Relaxed surfaces of NaNiH2C6O7 (P21/c)

Miller indices refer to the conventional cell with roughly a = 8.5 Å, b = 10.5 Å, c = 9.0 Å, beta = 119.1°. A slab's termination, or an adsorbate's site, needn't be the most stable one. Unless it was free, the lattice is the bulk crystal's, which may come from another functional.

A (010) slab (24 C, 8 H, 4 Na, 4 Ni and 28 O atoms, net moment 8 μB), relaxed in r2SCAN:
68
Lattice="8.4443 0 0 4.0384 7.8845 0 0 0 25.5586" pbc="T T F"
O 9.031 4.205 7.753
H 2.09 3.655 8.007
O 8.006 1.212 8.146
O 2.949 3.308 8.39
Na 11.323 6.995 8.549
C 8.753 4.819 8.796
C 8.185 2.049 9.029
H 3.205 3.98 9.037
O 4.536 0.882 9.108
O 9.494 5.737 9.281
Ni 2.645 1.559 9.399
C 7.133 3.063 9.433
C 7.489 4.414 9.51
C 5.537 1.183 9.788
O 9.207 2.13 9.814
O 6.223 7.571 9.763
C 5.911 2.622 9.939
C 6.645 5.311 10.167
O 6.322 0.348 10.34
C 6.963 6.764 10.385
C 5.081 3.513 10.619
C 5.434 4.86 10.696
O 3.332 5.855 10.678
Ni 9.787 6.411 11.14
O 3.087 2.227 11.185
O 7.846 7.076 11.228
C 4.449 5.831 11.297
H 9.588 3.78 11.381
C 3.999 3.013 11.542
Na 8.141 0.812 11.902
O 9.4 4.548 11.942
O 4.783 6.522 12.276
H 3.399 0.344 12.708
O 4.128 3.413 12.729
O 10.37 7.355 12.829
H 9.64 4.287 12.851
O 6.986 2.58 13.283
O 3.159 0.606 13.616
Na 5.938 4.755 13.657
C 10.24 6.955 14.017
H 7.385 7.723 14.177
C 6.652 1.889 14.262
O 1.604 3.134 14.331
Ni 3.546 2.469 14.418
O 9.328 6.169 14.373
C 7.637 0.918 14.862
O 5.535 1.913 14.88
C 11.322 7.455 14.94
C 9.166 2.821 15.173
O 4.119 4.29 15.219
C 8.848 1.369 15.392
C 3.708 6.564 15.619
O 7.004 6.072 15.745
O 8.426 3.629 15.796
C 3.334 5.125 15.771
C 1.248 0.472 16.049
C 4.93 7.005 16.126
Ni 8.887 5.501 16.16
O 3.253 1.794 16.278
H 5.408 0.038 16.522
O 10.778 4.824 16.451
C 5.982 5.992 16.529
C 2.512 0.877 16.762
Na 5.082 3.053 17.01
O 9.19 7.25 17.169
O 5.804 5.154 17.412
H 8.332 7.597 17.552
O 2.789 0.263 17.806

A (011) slab (48 C, 16 H, 8 Na, 8 Ni and 56 O atoms, net moment 16 μB), relaxed in r2SCAN:
136
Lattice="8.4443 0 0 4.0384 13.1842 0 0 0 27.8329" pbc="T T F"
O 7.607 11.754 7.418
O 6.094 8.94 7.601
O 4.138 10.003 7.726
O 8.771 1.811 7.96
Na 2.102 0.275 8.116
C 5.299 9.686 8.173
C 7.917 11.049 8.373
O 8.994 10.357 8.535
Ni 10.936 10.468 8.547
C 7.886 2.179 8.733
O 6.766 1.556 8.882
O 5.198 3.878 8.937
O 5.92 5.968 8.963
Na 7.376 7.781 9.042
H 11.084 13.086 8.994
C 6.064 4.749 9.221
O 11.336 12.213 9.398
C 5.737 10.306 9.484
Ni 4.998 2.065 9.628
H 4.169 6.143 9.59
C 6.977 10.961 9.563
O 4.452 0.162 9.737
O 3.037 2.587 9.728
C 8.168 3.316 9.699
H 3.221 5.001 9.923
C 7.313 4.388 9.985
C 1.926 2.131 10.14
O 3.362 5.942 10.113
O 11.189 9.32 10.112
O 1.608 0.941 10.331
H 10.968 12.258 10.299
C 9.363 3.215 10.42
C 4.961 10.206 10.639
C 8.543 12.534 10.698
C 3.816 9.236 10.786
C 7.387 11.579 10.752
C 7.64 5.289 11.007
C 9.685 4.118 11.434
O 6.9 7.526 11.386
C 6.63 6.311 11.471
H 9.884 9.545 11.491
O 5.374 2.52 11.561
O 9.471 12.538 11.555
C 8.834 5.181 11.712
O 4.021 8.368 11.667
H 5.106 3.421 11.798
C 5.366 10.84 11.814
C 6.582 11.511 11.889
O 5.593 5.799 12.012
Ni 3.596 6.417 12.13
H 5.04 1.95 12.284
O 9.408 9.711 12.324
Na 0.361 1.033 12.362
C 2.341 3.737 12.387
O 10.12 6.953 12.611
O 3.257 4.526 12.733
O 11.767 11.514 12.666
O 2.218 2.562 12.825
C 9.147 6.182 12.784
H 9.532 8.896 12.84
C 4.403 10.91 12.966
C 6.917 12.206 13.183
Ni 9.803 11.504 13.258
Na 5.883 8.394 13.401
O 6.147 13.138 13.53
O 7.751 2.731 13.755
O 8.37 6.201 13.78
O 7.888 11.795 13.873
O 4.594 1.389 13.96
O 4.113 6.983 14.052
O 4.732 10.453 14.078
O 6.336 0.046 14.303
Na 6.6 4.791 14.432
C 5.566 0.978 14.649
Ni 2.68 1.681 14.575
C 8.08 2.274 14.867
H 2.951 4.288 14.993
C 3.336 7.002 15.049
O 10.265 10.622 15.007
O 9.226 8.658 15.099
O 0.715 1.671 15.167
O 2.363 6.231 15.222
C 10.142 9.447 15.446
O 3.075 3.473 15.509
H 7.443 11.235 15.549
Na 12.122 12.152 15.471
Ni 8.887 6.768 15.703
O 6.89 7.385 15.821
C 5.901 1.673 15.944
C 7.117 2.344 16.019
H 7.377 9.763 16.035
C 3.649 8.003 16.121
O 8.461 4.816 16.166
O 3.012 0.646 16.278
H 2.599 3.64 16.342
O 7.109 10.664 16.272
O 5.583 5.659 16.446
C 5.853 6.873 16.362
C 2.798 9.066 16.399
C 4.843 7.895 16.826
C 8.666 3.949 17.047
C 3.939 0.651 17.135
C 5.096 1.606 17.081
C 7.522 2.978 17.194
C 3.12 9.969 17.413
H 1.514 0.926 17.534
O 10.874 12.244 17.502
O 1.294 3.864 17.721
O 9.121 7.242 17.72
C 10.556 11.053 17.693
C 5.17 8.796 17.848
H 9.262 8.184 17.91
C 4.315 9.869 18.134
O 9.446 10.597 18.105
O 8.03 13.022 18.096
H 8.314 7.041 18.243
Ni 7.484 11.119 18.205
C 5.506 2.223 18.269
C 6.745 2.878 18.349
O 1.146 0.971 18.435
C 6.419 8.436 18.612
H 1.399 0.098 18.838
Na 5.107 5.403 18.791
O 6.563 7.216 18.87
O 7.284 9.306 18.896
O 5.717 11.628 18.951
C 4.597 11.006 19.1
Ni 1.547 2.716 19.286
O 3.489 2.827 19.298
C 4.565 2.135 19.46
C 7.184 3.498 19.66
Na 10.381 12.909 19.717
O 3.712 11.373 19.873
O 8.345 3.181 20.107
O 6.389 4.244 20.232
O 4.876 1.431 20.415

A (11-1) slab (48 C, 16 H, 8 Na, 8 Ni and 56 O atoms, net moment 16 μB), relaxed in r2SCAN:
136
Lattice="8.8586 0 0 -3.8495 12.9671 0 0 0 28.7869" pbc="T T F"
H 0.767 11.147 7.467
O 1.336 4.237 7.82
Na 0.174 2.245 8.147
O 7.303 3.581 8.186
O 0.526 11.699 8.215
H 1.367 12.346 8.442
O 0.555 6.254 8.503
C 0.81 5.012 8.624
O 6.3 0.245 8.654
C 6.943 4.279 9.133
O 5.825 4.878 9.183
Ni -0.996 11.37 9.388
H -1.167 6.951 9.451
C 7.13 0.158 9.611
O -2.906 11.336 9.632
O 8.163 0.83 9.762
O -1.925 7.319 9.948
C 0.419 4.516 10.008
Na 1.93 7.332 9.952
O 3.284 5.548 10.168
C -0.947 4.389 10.307
Ni 5.207 6.222 10.348
H -1.639 8.14 10.378
O -0.483 12.835 10.521
C 2.98 12.011 10.591
C 2.872 4.457 10.66
O -0.81 9.908 10.694
C 5.445 11.384 10.79
O 3.596 3.473 10.908
C 1.402 4.387 10.994
O 4.224 7.82 10.963
C 3.972 11.105 10.96
C 1.65 11.779 10.964
C 0.695 12.939 10.974
O 4.968 0.987 11.568
C 7.532 4.258 11.644
C 3.602 9.923 11.603
C 1.277 10.575 11.559
C 4.574 8.787 11.7
C -0.152 10.149 11.756
H 2.052 0.583 11.899
C 2.269 9.656 11.9
O -2.78 11.611 11.85
O 5.431 5.302 12.091
C 6.123 4.247 12.168
O 1.078 7.619 12.152
C 1.014 4.25 12.326
O 5.613 8.817 12.395
O 2.045 1.38 12.452
Ni 3.846 2.38 12.555
C -0.343 4.176 12.634
C 1.879 8.422 12.674
O 5.754 3.217 12.791
O -0.59 9.969 12.913
Na 6.837 1.074 13.142
H 1.578 1.148 13.269
C 1.963 4.496 13.469
Ni -2.581 10.355 13.513
H 4.57 5.952 13.65
O 2.991 3.81 13.698
Na -0.41 6.749 13.782
O 2.374 8.365 13.842
C -0.771 3.909 14.046
O 1.415 12.448 14.112
O 1.613 5.478 14.186
O 4.33 1.519 14.343
O 4.406 10.754 14.315
O -0.48 2.735 14.444
H 5.028 7.244 14.38
H 3.83 9.978 14.407
O 4.452 6.468 14.472
O -1.613 11.743 14.601
C 4.62 0.346 14.741
O -1.415 4.774 14.675
O -2.374 8.857 14.945
Na 0.41 10.473 15.005
O 0.859 0.444 15.089
H 4.288 11.27 15.137
Ni 2.581 6.866 15.273
C -1.963 12.726 15.317
H 2.271 3.107 15.518
Na 5.871 3.18 15.645
O 0.59 7.253 15.874
O 6.954 1.037 15.996
C -1.879 8.8 16.113
C 4.192 0.079 16.153
Ni 0.003 1.874 16.232
O 1.804 2.874 16.335
O 3.246 8.405 16.392
C 2.836 0.005 16.461
C 6.585 0.007 16.619
O -1.078 9.603 16.635
O 3.428 11.919 16.696
H 1.797 3.672 16.888
O 2.78 5.611 16.937
C 6.59 7.566 16.887
C 0.152 7.072 17.03
C 4.285 8.435 17.087
C 1.327 12.964 17.143
O 7.74 3.267 17.219
C -1.277 6.647 17.228
C 5.256 7.299 17.184
C -0.695 4.283 17.813
C 7.209 5.443 17.822
C 4.886 6.116 17.827
O 4.635 9.402 17.824
C -1.402 12.835 17.793
O 0.253 0.782 17.879
C 3.414 5.837 17.996
O 0.81 7.314 18.093
C -2.872 12.765 18.127
C 5.879 5.21 18.196
O 0.483 4.387 18.266
H 1.639 9.082 18.408
Ni 3.651 11 18.439
C 0.947 12.833 18.48
O -3.284 11.673 18.619
Na -1.93 9.889 18.835
O 1.925 9.903 18.839
C -0.419 12.706 18.779
O 4.545 3.424 19.025
C 5.578 4.096 19.175
O 2.906 5.885 19.155
H 1.167 10.271 19.336
Ni 0.996 5.851 19.399
O 3.034 12.344 19.604
C 1.916 12.942 19.654
O 6.408 4.01 20.133
C -0.81 12.21 20.163
H -1.367 4.876 20.345
O -0.555 10.968 20.284
O 5.405 0.674 20.601
Na 3.676 2.01 20.64
O -0.526 5.522 20.572
O 2.513 0.018 20.967
H -0.767 6.075 21.32

A (100) slab (48 C, 16 H, 8 Na, 8 Ni and 56 O atoms, net moment 16 μB), relaxed in r2SCAN with the first 76 atoms held:
136
Lattice="9.0321 0 0 0 10.5668 0 0 0 30.9142" pbc="T T F"
O 7.43 2.264 11.654
O 2.913 3.019 11.654
Na 3.736 7.047 11.738
Na 8.252 8.803 11.738
Na 0.78 1.764 11.805
Na 5.296 3.52 11.805
O 6.119 7.548 11.888
O 1.603 8.302 11.888
C 7.863 5.942 12.092
C 3.347 9.908 12.092
C 6.539 6.538 12.486
C 2.023 9.312 12.486
C 5.517 0.163 12.741
C 1.001 5.12 12.741
C 8.865 5.808 13.053
C 4.349 10.042 13.053
O 3.212 5.48 13.443
O 5.948 5.867 13.39
O 1.432 9.983 13.39
O 7.728 10.371 13.443
C 6.631 0.356 13.729
C 2.115 4.927 13.729
O 8.492 7.859 14.025
O 3.976 7.991 14.025
C 8.751 6.653 14.288
C 4.235 9.197 14.288
O 6.431 1.08 14.736
O 1.915 4.203 14.736
H 2.608 1.308 14.781
O 3.444 1.795 14.841
O 7.96 3.489 14.841
H 7.124 3.975 14.781
Ni 4.544 6.23 14.841
Ni 0.028 9.62 14.841
H 7.696 2.556 14.945
H 3.18 2.728 14.945
O 8.92 6.2 15.448
O 4.404 9.65 15.448
O 0.509 0.917 15.466
O 5.025 4.367 15.466
H 1.733 7.839 15.969
H 6.249 8.011 15.969
Ni 4.885 0.947 16.073
Ni 0.369 4.337 16.073
H 6.821 6.592 16.133
O 5.985 7.078 16.073
O 1.469 8.772 16.073
H 2.305 9.258 16.133
O 2.998 6.364 16.178
O 7.514 9.486 16.178
C 0.678 1.369 16.626
C 5.194 3.914 16.626
O 0.936 2.576 16.889
O 5.452 2.708 16.889
C 2.798 5.64 17.185
C 7.314 10.211 17.185
O 6.217 0.196 17.471
O 3.481 0.583 17.524
O 7.997 4.7 17.524
O 1.701 5.087 17.471
C 0.564 0.525 17.861
C 5.08 4.759 17.861
C 3.912 5.447 18.173
C 8.428 10.403 18.173
C 2.89 1.255 18.428
C 7.406 4.029 18.428
C 1.566 0.659 18.822
C 6.082 4.625 18.822
O 3.31 2.264 19.026
O 7.826 3.019 19.026
Na 8.649 7.047 19.109
Na 4.133 8.803 19.109
Na 5.693 1.764 19.177
Na 1.177 3.52 19.177
O 1.999 7.548 19.26
O 6.515 8.302 19.26
H 8.065 2.463 7.33
H 3.549 2.821 7.33
O 7.984 1.512 7.483
O 3.468 3.772 7.483
H 7.025 1.34 7.656
H 2.509 3.943 7.656
O 5.344 0.936 8.135
O 0.828 4.347 8.135
O 2.486 0.577 8.721
O 7.002 4.707 8.721
Ni 0.124 0.941 8.995
Ni 4.64 4.342 8.995
C 5.034 1.358 9.243
C 0.518 3.925 9.243
O 5.06 2.585 9.637
O 0.544 2.699 9.637
C 2.354 0.152 9.879
C 6.87 5.132 9.879
O 7.629 0.57 10.164
O 3.113 4.714 10.164
O 1.169 0.01 10.376
O 5.685 5.273 10.376
C 4.733 0.51 10.472
C 0.217 4.773 10.472
C 8.025 5.357 10.806
C 3.509 10.493 10.806
C 7.034 1.234 11.076
C 2.518 4.05 11.076
C 5.724 0.609 11.447
C 1.208 4.674 11.447
C 3.705 5.893 19.467
C 8.221 9.957 19.467
C 2.395 6.517 19.838
C 6.911 9.333 19.838
C 1.404 0.074 20.108
C 5.92 5.21 20.108
C 4.696 5.794 20.443
C 0.18 10.056 20.443
O 8.26 5.294 20.538
O 3.744 10.557 20.538
O 1.8 5.853 20.75
O 6.316 9.997 20.75
C 7.075 5.435 21.035
C 2.559 10.415 21.035
O 4.368 7.868 21.277
O 8.884 7.982 21.277
C 4.395 6.642 21.671
C 8.911 9.209 21.671
Ni 0.273 6.224 21.919
Ni 4.789 9.626 21.919
O 6.943 5.86 22.193
O 2.427 9.99 22.193
O 4.085 6.219 22.779
O 8.601 9.631 22.779
H 2.404 6.624 23.258
H 6.92 9.226 23.258
O 1.445 6.795 23.431
O 5.961 9.055 23.431
H 1.364 7.746 23.585
H 5.88 8.104 23.585
